Relaxed point defects in YbMg2N2 (P-3m1)

Each is one defect in a periodic cell, named by the atoms that it adds and removes. Nearby atoms may have rearranged, and its site needn't be the most stable one. Unless it was free, the lattice is the bulk crystal's, which may come from another functional.

One N vacancy (Mg24N23Yb12, net moment 0.6 μB), relaxed in r2SCAN:
59
Lattice="7.0405 0 -6.0397 -3.5202 6.0972 -6.0397 3.5202 6.0972 6.0397" pbc="T T T"
Mg 1.793 5.075 -8.196
Mg 5.303 5.109 -8.218
Mg 3.543 8.106 -8.049
N 3.556 4.035 -7.64
N 1.784 7.075 -7.549
N 5.316 7.098 -7.549
Yb 5.202 3.078 -6.101
Yb -0.013 6.089 -6.016
Yb 3.519 6.065 -5.997
Yb 1.788 9.147 -5.997
Yb 5.323 9.105 -5.997
N 3.562 2.005 -4.443
N 5.3 5.036 -4.434
N -1.743 5.075 -4.443
N 1.781 5.061 -4.427
N 0.007 8.119 -4.435
N 3.543 8.106 -4.432
N 7.061 8.103 -4.427
N 5.323 11.162 -4.434
Mg 5.371 1.016 -3.883
Mg 7.05 3.971 -3.883
Mg -1.791 7.136 -3.883
Mg 1.766 7.105 -3.863
Mg 5.299 7.067 -3.863
Mg 3.565 10.146 -3.863
Mg 0.014 4.033 -3.849
Mg 3.54 4.026 -3.85
Mg 7.078 10.143 -3.85
Mg 3.589 1.983 -2.179
Mg 5.314 5.04 -2.157
Mg 8.779 5.031 -2.179
Mg 1.778 5.088 -2.188
Mg 0.003 8.106 -2.157
Mg 3.543 8.106 -2.178
Mg 7.04 8.086 -2.188
Mg 1.812 11.144 -2.188
Mg 0.023 2.009 -2.086
N 1.818 0.978 -1.632
N 3.532 4.033 -1.6
N 0.018 4.078 -1.632
N 1.781 7.108 -1.601
N 5.289 7.078 -1.601
N 8.794 7.067 -1.632
N 3.56 10.132 -1.601
N 0.022 10.152 -1.6
N 7.05 4.047 -1.51
Yb 1.88 3.086 -0.061
Yb 0.028 12.057 -0.061
Yb 0.027 6.035 0.024
Yb 3.562 6.093 0.004
Yb 7.095 6.096 0.024
Yb 1.791 9.096 0.004
Yb 5.277 9.129 0.004
N 1.771 5.043 1.597
N 5.307 5.057 1.613
N 3.543 8.106 1.582
Mg 3.532 4.051 2.19
Mg 1.794 7.086 2.191
Mg 5.301 7.101 2.191
